Relaxed structures from a DFT study of an O vacancy holding one H in amorphous In-Ga-Zn oxide (In:Ga:Zn = 5:1:6)

They can include metastable forms and reference structures, such as a clean host or a free molecule. Learned potentials proposed many of the starting structures, and made any amorphous part.

A periodic cell (Ga6HIn30O89Zn36, charge +1), relaxed in HSE06:
162
Lattice="12.7801 0 0 0 12.7801 0 0 0 12.7801" pbc="T T T"
Zn 1.551 3.018 0.015
O 1.969 10.297 0.124
Zn 1.942 6.085 0.159
Zn 8.24 6.869 0.233
Zn 11.783 1.366 0.313
Zn 9.808 3.943 0.389
O 7.247 12.748 0.54
O 5.867 9.589 0.615
O 4.097 12.74 0.625
In 11.69 6.376 0.782
Zn 4.786 7.905 0.817
O 10.704 12.539 1.027
In 8.882 0.994 1.248
O 5.365 2.761 1.21
O 0.302 2.395 1.274
Zn 6.895 3.958 1.371
In 5.601 11.659 1.4
In 7.928 9.713 1.508
O 0.765 5.615 1.671
H 12.682 11.156 1.699
O 8.583 2.983 1.795
O 8.29 7.8 1.872
O 10.81 4.746 1.996
Zn 2.39 10.106 2.097
In 12.261 9.527 2.228
O 11.275 7.738 2.397
O 1.309 8.558 2.494
O 4.185 10.587 2.571
Zn 12.621 4.08 2.66
O 4.684 7.554 2.699
Zn 1.172 1.371 2.774
Ga 4.894 1.994 2.797
O 6.775 5.264 2.805
O 6.973 10.729 2.98
Zn 10.82 12.35 3.136
O 5.563 0.301 3.212
O 3.085 1.561 3.178
O 1.847 11.751 3.201
O 9.072 0.406 3.286
In 9.359 4.08 3.411
In 1.495 6.677 3.437
Zn 7.715 6.837 3.369
O 2.942 5.191 3.486
O 12.442 0.473 3.595
In 4.928 5.66 3.616
In 5.438 9.244 3.621
Zn 7.32 12.504 3.906
Ga 11.056 6.878 3.996
O 11.691 10.677 3.99
In 3.726 12.161 3.991
O 0.764 3.045 4.073
O 4.99 3.251 4.139
O 12.436 5.69 4.265
O 9.384 6.088 4.251
In 2.808 3.353 4.443
Ga 0.509 11.663 4.483
O 6.768 7.957 4.647
O 10.77 3.129 4.718
O 7.96 3.169 4.659
Zn 12.405 1.675 5.139
O 4.564 10.194 5.212
In 9.258 1.749 5.345
O 1.852 7.53 5.324
O 11.339 8.015 5.442
O 8.858 10.343 5.364
Zn 10.728 9.88 5.473
O 5.155 5.413 5.66
O 1.463 10.338 5.652
O 7.59 0.286 5.798
In 6.359 3.734 5.792
Zn 3.114 9.056 5.826
O 10.409 0.053 5.881
Zn 0.398 8.753 5.931
In 12.101 4.476 5.968
O 3.729 12.631 5.992
O 0.452 12.725 6.049
Zn 8.895 6.022 6.118
In 7.594 8.969 6.163
Ga 8.915 11.875 6.324
O 3.014 2.842 6.366
O 12.367 2.595 6.908
Zn 5.004 11.267 6.861
O 7.563 5.039 7.025
O 1.106 4.834 7.076
O 10.575 5.472 7.096
O 3.829 7.69 7.135
Zn 5.41 6.382 7.18
O 8.89 7.733 7.185
In 1.998 11.838 7.186
Zn 11.751 12.074 7.193
In 4.214 1.464 7.29
O 11.426 10.15 7.27
In 2.049 6.614 7.358
O 9.082 2.26 7.461
O 5.999 2.56 7.531
O 6.351 9.872 7.507
In 11.05 7.513 7.597
In 1.517 2.852 7.798
O 0.374 7.929 7.756
O 3.452 10.417 7.93
In 7.42 1.035 8.093
O 8.586 11.874 8.114
O 2.396 0.853 8.246
Zn 10.988 2.093 8.18
O 5.552 12.741 8.162
Zn 4.857 8.839 8.343
In 8.903 4.224 8.383
O 11.367 0.331 8.804
O 5.964 7.068 8.841
Zn 7.877 7.508 8.897
Zn 12.535 9.623 8.881
Zn 7.351 10.689 8.981
O 0.857 11.287 8.962
O 3.505 3.015 9.206
O 2.682 6.336 9.505
O 10.515 3.389 9.614
O 12.381 5.772 9.626
O 10.985 8.255 9.602
Zn 9.8 12.343 9.636
Zn 5.526 3.052 9.703
O 8.772 5.958 9.724
O 0.643 2.284 9.771
Zn 0.153 0.129 9.907
O 7.559 3.485 9.937
O 8.104 9.123 9.923
In 2.7 10.239 9.864
Zn 4.903 12.473 10.002
O 8.359 0.809 10.081
Zn 2.611 1.504 10.125
Zn 0.957 6.998 10.213
Zn 3.05 4.523 10.284
O 4.502 9.053 10.305
O 1.135 8.992 10.387
In 12.455 3.932 10.544
In 10.631 6.303 10.575
In 4.497 6.949 10.606
O 6.384 11.321 10.569
O 3.114 12.108 10.607
Zn 9.155 2.45 10.732
O 5.059 4.855 10.653
O 5.514 1.402 10.863
In 7.087 5.283 10.931
O 10.655 11.191 10.867
In 9.914 9.249 11.17
Zn 7.102 0.195 11.424
In 6.554 9.393 11.408
O 1.62 4.512 11.646
O 6.541 7.238 11.796
O 11.254 4.831 12.048
O 0.128 12.72 11.964
O 2.639 1.667 12.063
Ga 0.749 9.1 12.202
O 0.444 7.282 12.285
O 10.045 7.35 12.273
O 10.037 2.059 12.449
O 8.471 10.019 12.425
O 3.568 6.98 12.497
Ga 11.517 11.512 12.461
In 2.289 12.35 12.514
Zn 4.618 1.674 12.569
O 11.818 9.689 12.696
O 8.035 4.922 12.75
